Relaxed structures: Fm-3m Au(100) on Im-3m W(100)

5 cells of Au(100) on 4 of W(100), with [031] along [001]; the film is strained by −2.8% and −2.8% in the plane and +4.3% along its normal. The learned potential PET-MAD placed the film on the substrate, for up to three pairs of terminations. DFT then relaxed up to 6 Å on each side of the interface, with the rest of the substrate held and the rest of the film rigid, and the same atoms of each slab alone.

The interface (Au30W32), relaxed in r2SCAN+rVV10:
62
Lattice="6.3177 0 0 0 6.3177 0 0 0 38.4" pbc="T T F"
W 1.586 1.579 7.227
W 4.745 1.579 7.227
W 1.586 4.738 7.227
W 4.745 4.738 7.227
W 0.002 0.001 8.622
W 3.161 0.001 8.622
W 0.002 3.159 8.622
W 3.161 3.159 8.622
W 1.58 1.579 10.273
W 4.739 1.579 10.273
W 1.58 4.738 10.273
W 4.739 4.738 10.273
W 0 0 11.816
W 3.159 0 11.816
W 0 3.159 11.816
W 3.159 3.159 11.816
W 1.58 1.58 13.406
W 4.739 1.58 13.425
W 1.58 4.738 13.401
W 4.739 4.739 13.406
W 3.178 0.005 14.97
W 6.313 0.018 14.969
W 3.164 3.14 14.971
W 6.3 3.155 14.97
W 1.579 1.58 16.543
W 1.582 4.739 16.486
W 4.739 4.74 16.544
W 4.739 1.579 16.678
W 2.898 3.181 18.104
W 0.031 3.424 18.105
W 3.137 6.068 18.1
W 0.257 6.289 18.101
Au 4.749 1.589 19.607
Au 2.168 0.374 20.493
Au 1.017 2.84 20.5
Au 3.523 4.189 20.484
Au 5.99 5.34 20.508
Au 0.299 0.979 22.598
Au 2.899 2.232 22.588
Au 5.381 3.464 22.595
Au 1.601 4.763 22.644
Au 4.129 6.064 22.591
Au 2.229 0.345 24.739
Au 0.972 2.865 24.739
Au 3.499 4.135 24.739
Au 6.019 5.392 24.739
Au 4.758 1.605 24.757
Au 0.337 0.972 26.88
Au 2.864 2.236 26.88
Au 5.391 3.499 26.88
Au 1.6 4.763 26.88
Au 4.127 6.026 26.88
Au 2.229 0.336 29.04
Au 4.756 1.599 29.04
Au 0.965 2.863 29.04
Au 3.492 4.126 29.04
Au 6.019 5.39 29.04
Au 0.334 0.968 31.193
Au 2.861 2.232 31.193
Au 5.388 3.495 31.193
Au 1.597 4.759 31.193
Au 4.125 6.022 31.193

The strained slab of Fm-3m Au(100) alone (Au30), relaxed in r2SCAN+rVV10:
30
Lattice="6.3177 0 0 0 6.3177 0 0 0 24" pbc="T T F"
Au 2.247 0.342 6.703
Au 4.774 1.605 6.703
Au 0.983 2.869 6.703
Au 3.51 4.132 6.703
Au 6.037 5.396 6.703
Au 0.35 0.974 8.817
Au 2.877 2.237 8.817
Au 5.404 3.501 8.817
Au 1.614 4.764 8.817
Au 4.141 6.028 8.817
Au 2.244 0.342 10.945
Au 4.771 1.606 10.945
Au 0.98 2.869 10.945
Au 3.507 4.133 10.945
Au 6.034 5.396 10.945
Au 0.347 0.974 13.069
Au 2.874 2.237 13.069
Au 5.401 3.501 13.069
Au 1.61 4.764 13.069
Au 4.137 6.028 13.069
Au 2.239 0.337 15.229
Au 4.766 1.601 15.229
Au 0.975 2.864 15.229
Au 3.502 4.128 15.229
Au 6.029 5.391 15.229
Au 0.344 0.97 17.382
Au 2.871 2.233 17.382
Au 5.398 3.497 17.382
Au 1.608 4.76 17.382
Au 4.135 6.024 17.382
